Relaxed structures: Pm-3m RuAl(110) on Ama2 Sr2GeSe4(100)

6 cells of RuAl(110) on 2 of Sr2GeSe4(100), with [1-12] along [001]; the film is strained by +2.3% and +2.0% in the plane and −1.3% along its normal. The learned potential PET-MAD placed the film on the substrate, for up to three pairs of terminations. DFT then relaxed up to 6 Å on each side of the interface, with the rest of the substrate held and the rest of the film rigid, and the same atoms of each slab alone.

The interface (36 Al, 8 Ge, 36 Ru, 32 Se and 16 Sr atoms), relaxed in r2SCAN+rVV10:
128
Lattice="4.2842 6.0814 0 -8.6325 6.0814 0 0 0 46.08" pbc="T T F"
Sr -8.513 6.021 7
Se 1.458 6.851 7.239
Se -5.486 6.53 7.316
Se -2.142 7.583 8.794
Se -2.486 4.255 9.019
Ge -4.462 7.771 9.053
Se -4.857 10.132 9.133
Se 0.225 1.731 9.246
Ge -2.149 1.953 9.169
Sr 0.637 4.69 9.302
Sr -5.51 4.27 9.527
Se -5.17 6.9 11.143
Se 1.234 7.047 11.142
Sr -2.142 6.195 11.614
Sr -4.351 12.145 11.692
Se -0.351 3.495 12.318
Se -2.526 9.577 12.318
Sr -2.434 2.212 14.266
Ge -6.107 4.638 14.266
Ge 0.352 4.638 14.266
Se -3.778 5.083 14.266
Se 2.68 5.083 14.266
Se -7.174 6.765 14.266
Se -0.715 6.765 14.266
Sr -4.608 8.293 14.266
Se -0.351 3.495 16.214
Se -2.526 9.577 16.214
Sr 0.001 0.002 16.84
Sr -2.173 6.083 16.84
Se -5.223 6.927 17.465
Se 1.236 6.927 17.465
Se 0.153 1.604 19.413
Ge -2.209 1.893 19.413
Se -2.574 4.235 19.413
Sr -5.73 4.534 19.413
Sr 0.728 4.534 19.413
Se -2.021 7.685 19.413
Ge -4.383 7.974 19.413
Se -4.748 10.316 19.413
Se -5.223 6.927 21.361
Se 1.236 6.927 21.361
Sr 0.194 0.357 22.05
Sr -2.168 5.987 22.053
Se -0.298 3.42 22.861
Se -3.919 9.734 23.313
Se -4.601 4.585 23.395
Sr -2.824 2.337 24.109
Sr 1.976 3.41 24.772
Se -1.425 7.355 24.859
Ge -2.153 9.949 24.974
Sr -4.204 6.328 25.833
Se 1.95 6.076 26.131
Se -7.22 7.039 26.694
Ge -0.359 6.12 26.755
Se -2.867 3.818 26.858
Se -4.391 9.319 26.882
Ru -1.525 5.137 28.562
Ru 1.394 6.147 28.637
Ru -5.82 8.118 28.572
Ru 0.031 1.084 28.757
Ru -4.374 4.146 28.775
Al -6.47 5.552 28.825
Ru -2.961 9.127 28.814
Al -5.137 10.748 28.849
Al -2.149 2.491 28.857
Al 0.646 3.621 28.871
Al -0.811 7.734 28.904
Al -3.665 6.633 28.997
Ru 2.098 4.098 30.842
Al -2.942 4.595 30.845
Al -0.061 5.618 30.802
Al 2.795 6.635 30.832
Al -7.246 7.66 30.82
Al -4.396 8.659 30.846
Ru -0.782 3.092 30.858
Ru -5.127 6.135 30.901
Ru -2.201 7.118 30.901
Ru 0.655 8.146 30.871
Al -1.504 9.677 30.906
Ru -3.674 11.196 30.861
Ru -0.038 1.054 32.921
Al -2.196 2.564 32.941
Al 0.658 3.593 32.928
Ru -4.348 4.094 32.94
Ru -1.494 5.11 32.922
Ru 1.36 6.117 32.918
Al -3.664 6.632 32.948
Ru -5.826 8.159 32.924
Ru -2.966 9.167 32.933
Al -5.114 10.697 32.933
Al -6.531 5.605 32.955
Al -0.783 7.654 32.95
Ru -0.775 3.085 35.018
Ru 2.092 4.099 35.018
Al -2.933 4.605 35.001
Al -0.066 5.618 35.001
Ru -5.091 6.126 35.018
Al 2.801 6.632 35.001
Ru -2.224 7.14 35.018
Al -7.249 7.645 35.001
Ru 0.642 8.153 35.018
Al -4.382 8.659 35.001
Al -1.516 9.672 35.001
Ru -3.674 11.194 35.018
Ru -0.05 1.058 37.055
Al -2.208 2.578 37.089
Al 0.658 3.591 37.089
Ru -4.366 4.099 37.055
Ru -1.5 5.112 37.055
Al -6.525 5.619 37.089
Ru 1.367 6.126 37.055
Al -3.658 6.632 37.089
Al -0.791 7.646 37.089
Ru -5.816 8.153 37.055
Ru -2.949 9.167 37.055
Al -5.107 10.686 37.089
Ru -0.773 3.085 39.116
Ru 2.093 4.099 39.116
Al -2.931 4.606 39.092
Al -0.065 5.619 39.092
Ru -5.09 6.126 39.116
Al 2.802 6.633 39.092
Ru -2.223 7.14 39.116
Al -7.248 7.646 39.092
Ru 0.644 8.153 39.116
Al -4.381 8.66 39.092
Al -1.514 9.674 39.092
Ru -3.672 11.194 39.116

The strained slab of Pm-3m RuAl(110) alone (36 Al and 36 Ru atoms), relaxed in r2SCAN+rVV10:
72
Lattice="4.2842 6.0814 0 -8.6325 6.0814 0 0 0 24" pbc="T T F"
Ru -0.069 1.059 6.826
Ru -4.385 4.1 6.826
Ru -1.517 5.113 6.826
Ru 1.35 6.127 6.826
Ru -5.833 8.154 6.826
Ru -2.967 9.167 6.826
Al -2.227 2.58 6.865
Al 0.641 3.593 6.864
Al -6.543 5.621 6.864
Al -3.675 6.634 6.865
Al -0.809 7.648 6.865
Al -5.125 10.688 6.865
Ru -0.792 3.084 8.914
Ru 2.074 4.098 8.914
Al -2.95 4.604 8.874
Al -0.083 5.618 8.874
Ru -5.108 6.125 8.914
Al 2.784 6.631 8.874
Ru -2.241 7.138 8.914
Al -7.267 7.645 8.874
Ru 0.625 8.152 8.914
Al -4.4 8.659 8.874
Al -1.533 9.672 8.874
Ru -3.691 11.192 8.914
Ru -0.068 1.058 10.953
Al -2.226 2.578 10.97
Al 0.641 3.592 10.97
Ru -4.384 4.098 10.953
Ru -1.517 5.112 10.953
Al -6.542 5.619 10.97
Ru 1.349 6.125 10.953
Al -3.676 6.632 10.97
Al -0.809 7.646 10.97
Ru -5.834 8.153 10.953
Ru -2.967 9.166 10.953
Al -5.125 10.687 10.97
Ru -0.793 3.084 13.043
Ru 2.074 4.098 13.043
Al -2.951 4.604 13.025
Al -0.084 5.617 13.025
Ru -5.109 6.125 13.043
Al 2.783 6.631 13.025
Ru -2.242 7.139 13.043
Al -7.267 7.644 13.025
Ru 0.625 8.152 13.043
Al -4.4 8.658 13.025
Al -1.534 9.671 13.025
Ru -3.692 11.193 13.043
Ru -0.068 1.057 15.079
Al -2.226 2.577 15.113
Al 0.64 3.59 15.113
Ru -4.384 4.098 15.079
Ru -1.517 5.111 15.079
Al -6.543 5.618 15.113
Ru 1.349 6.125 15.079
Al -3.676 6.631 15.113
Al -0.809 7.645 15.113
Ru -5.834 8.152 15.079
Ru -2.967 9.166 15.079
Al -5.125 10.685 15.113
Ru -0.791 3.084 17.14
Ru 2.076 4.098 17.14
Al -2.949 4.605 17.117
Al -0.083 5.618 17.117
Ru -5.107 6.125 17.14
Al 2.784 6.632 17.117
Ru -2.241 7.139 17.14
Al -7.265 7.645 17.117
Ru 0.626 8.152 17.14
Al -4.399 8.659 17.117
Al -1.532 9.672 17.117
Ru -3.69 11.193 17.14
